Relaxed point defects in Sc2Zn2Al (Cmmm)

Each is one defect in a periodic cell, named by the atoms that it adds and removes. Nearby atoms may have rearranged, and its site needn't be the most stable one. Unless it was free, the lattice is the bulk crystal's, which may come from another functional.

One Sc vacancy (Al12Sc23Zn24), relaxed in r2SCAN:
59
Lattice="6.3888 -6.6727 -6.3211 6.3888 -6.6727 6.3211 0 -13.3454 -25.2843" pbc="T T T"
Sc 6.389 -18.492 -28.527
Zn 4.262 -17.349 -26.877
Sc 6.389 -18.488 -25.284
Zn 6.389 -16.061 -23.796
Zn 10.646 -24.047 -23.746
Zn 4.262 -17.349 -23.691
Al 8.53 -20.024 -23.63
Sc 4.344 -14.948 -22.075
Sc 6.389 -18.492 -22.041
Al 8.592 -20.034 -20.708
Al 2.142 -13.351 -20.617
Zn 4.257 -17.374 -20.502
Zn 6.389 -16.092 -20.374
Sc 10.666 -21.562 -18.963
Sc 4.234 -14.861 -18.963
Zn 6.389 -16.092 -17.552
Zn 8.521 -17.374 -17.425
Al 6.389 -13.32 -17.448
Zn 2.127 -10.676 -17.37
Al 8.592 -20.034 -17.219
Sc 4.344 -14.948 -15.852
Sc 8.433 -14.948 -15.852
Sc 10.692 -18.456 -15.787
Sc 4.303 -11.783 -15.819
Zn 8.516 -17.349 -14.235
Al 6.389 -13.359 -14.23
Zn 2.132 -10.701 -14.181
Zn 6.389 -16.061 -14.131
Sc 10.614 -18.466 -12.642
Sc 8.501 -14.889 -12.642
Sc 4.272 -11.825 -12.642
Sc 2.154 -8.188 -12.642
Zn 10.642 -15.995 -11.118
Al 6.389 -13.359 -11.054
Zn 6.389 -10.655 -11.134
Zn 4.262 -9.354 -11.103
Sc 8.475 -11.783 -9.466
Sc 8.433 -14.948 -9.433
Al 4.186 -6.688 -8.066
Zn 10.651 -16.027 -7.86
Al 6.389 -13.32 -7.836
Zn 6.389 -10.595 -7.77
Zn 4.254 -9.322 -7.845
Sc 8.552 -11.794 -6.321
Sc 6.389 -7.837 -6.321
Sc 2.117 -5.152 -6.321
Zn 6.389 -10.595 -4.872
Zn 8.524 -9.322 -4.797
Al 10.636 -13.351 -4.667
Al 4.186 -6.688 -4.576
Sc 8.475 -11.783 -3.177
Sc 6.389 -8.245 -3.164
Al 4.247 -6.679 -1.654
Zn 6.389 -10.655 -1.508
Zn 8.516 -9.354 -1.539
Zn 2.135 -2.649 -1.524
Sc 6.389 -8.188 0
Zn 8.516 -9.354 1.539
Sc 6.389 -8.245 3.164

One Zn vacancy (Al12Sc24Zn23), relaxed in r2SCAN:
59
Lattice="6.3888 -6.6727 -6.3211 6.3888 -6.6727 6.3211 0 -13.3454 -25.2843" pbc="T T T"
Sc 6.389 -18.422 -28.447
Zn 4.265 -17.333 -26.873
Sc 6.389 -18.499 -25.274
Zn 10.683 -24.005 -23.704
Al 8.539 -20.034 -23.704
Zn 4.258 -17.335 -23.704
Zn 6.389 -16.02 -23.704
Sc 6.389 -18.499 -22.134
Sc 4.232 -14.86 -22.126
Zn 6.389 -16.028 -20.757
Al 8.521 -20.022 -20.566
Zn 4.265 -17.333 -20.536
Al 2.132 -13.349 -20.521
Sc 10.621 -21.533 -18.961
Sc 6.389 -18.422 -18.961
Sc 4.323 -14.938 -18.963
Al 8.501 -20.004 -17.383
Zn 8.484 -17.333 -17.383
Al 6.389 -13.276 -17.383
Zn 2.131 -10.663 -17.383
Sc 10.632 -18.461 -15.802
Sc 4.323 -14.938 -15.803
Sc 8.454 -14.938 -15.803
Sc 4.262 -11.811 -15.797
Zn 8.513 -17.333 -14.23
Al 6.389 -13.338 -14.18
Zn 2.124 -10.66 -14.214
Zn 6.389 -16.028 -14.008
Sc 10.651 -18.484 -12.648
Sc 8.545 -14.86 -12.64
Sc 4.243 -11.788 -12.643
Sc 2.066 -8.265 -12.642
Zn 10.651 -16.021 -11.062
Al 6.389 -13.339 -11.062
Zn 6.389 -10.662 -11.062
Zn 4.241 -9.347 -11.062
Sc 8.545 -14.86 -9.484
Sc 8.535 -11.788 -9.481
Zn 10.645 -16.022 -7.913
Al 6.389 -13.338 -7.944
Zn 6.389 -10.662 -7.896
Zn 4.256 -9.35 -7.89
Al 4.257 -6.677 -7.924
Sc 8.516 -11.811 -6.327
Sc 6.389 -8.195 -6.323
Sc 2.146 -5.116 -6.322
Al 10.628 -13.362 -4.741
Zn 6.389 -10.651 -4.741
Zn 8.516 -9.348 -4.741
Al 4.277 -6.659 -4.741
Sc 8.516 -11.811 -3.155
Sc 6.389 -8.195 -3.159
Zn 6.389 -10.662 -1.586
Zn 8.521 -9.35 -1.592
Al 4.257 -6.677 -1.557
Zn 2.132 -2.677 -1.569
Sc 6.389 -8.225 0.001
Zn 8.537 -9.347 1.58
Sc 6.389 -8.225 3.159

One Al vacancy (Al11Sc24Zn24), relaxed in r2SCAN:
59
Lattice="6.3888 -6.6727 -6.3211 6.3888 -6.6727 6.3211 0 -13.3454 -25.2843" pbc="T T T"
Sc 6.428 -18.495 -28.442
Zn 4.258 -17.338 -26.867
Sc 6.367 -18.462 -25.281
Zn 10.659 -24.017 -23.704
Al 8.518 -20.019 -23.704
Zn 4.221 -17.332 -23.704
Zn 6.362 -16.018 -23.704
Sc 6.367 -18.462 -22.126
Sc 4.162 -14.944 -22.124
Al 8.518 -20.017 -20.629
Zn 4.258 -17.338 -20.54
Zn 6.383 -16.023 -20.536
Al 2.129 -13.345 -20.457
Sc 10.551 -21.616 -18.963
Sc 6.428 -18.495 -18.965
Sc 4.294 -14.865 -18.954
Zn 8.518 -19.92 -17.383
Zn 8.518 -17.304 -17.383
Zn 6.393 -16.017 -17.383
Al 6.407 -13.327 -17.383
Zn 2.129 -10.661 -17.383
Sc 10.608 -18.495 -15.8
Sc 4.294 -14.865 -15.811
Sc 4.28 -11.789 -15.805
Zn 8.518 -17.332 -14.199
Zn 6.383 -16.023 -14.229
Al 6.379 -13.351 -14.185
Zn 2.129 -10.659 -14.245
Sc 10.669 -18.462 -12.639
Sc 8.518 -14.895 -12.634
Sc 4.219 -11.823 -12.644
Sc 2.129 -8.193 -12.65
Zn 10.673 -16.018 -11.061
Al 6.346 -13.365 -11.061
Zn 6.377 -10.672 -11.061
Zn 4.254 -9.344 -11.061
Sc 8.518 -14.895 -9.489
Sc 8.518 -11.836 -9.498
Sc 2.129 -8.193 -9.473
Zn 10.652 -16.023 -7.894
Al 6.379 -13.351 -7.938
Zn 6.389 -10.666 -7.904
Zn 4.264 -9.35 -7.908
Al 4.268 -6.678 -7.864
Sc 8.518 -11.743 -6.32
Sc 6.485 -8.271 -6.32
Sc 2.129 -5.163 -6.304
Al 10.629 -13.327 -4.74
Zn 6.426 -10.659 -4.74
Al 4.301 -6.693 -4.74
Sc 8.518 -11.743 -3.16
Sc 6.485 -8.271 -3.16
Zn 2.129 -2.693 -1.819
Zn 6.389 -10.666 -1.577
Al 4.268 -6.678 -1.617
Zn 8.518 -9.365 -1.341
Sc 6.353 -8.193 0.009
Zn 8.518 -9.357 1.581
Sc 6.353 -8.193 3.153
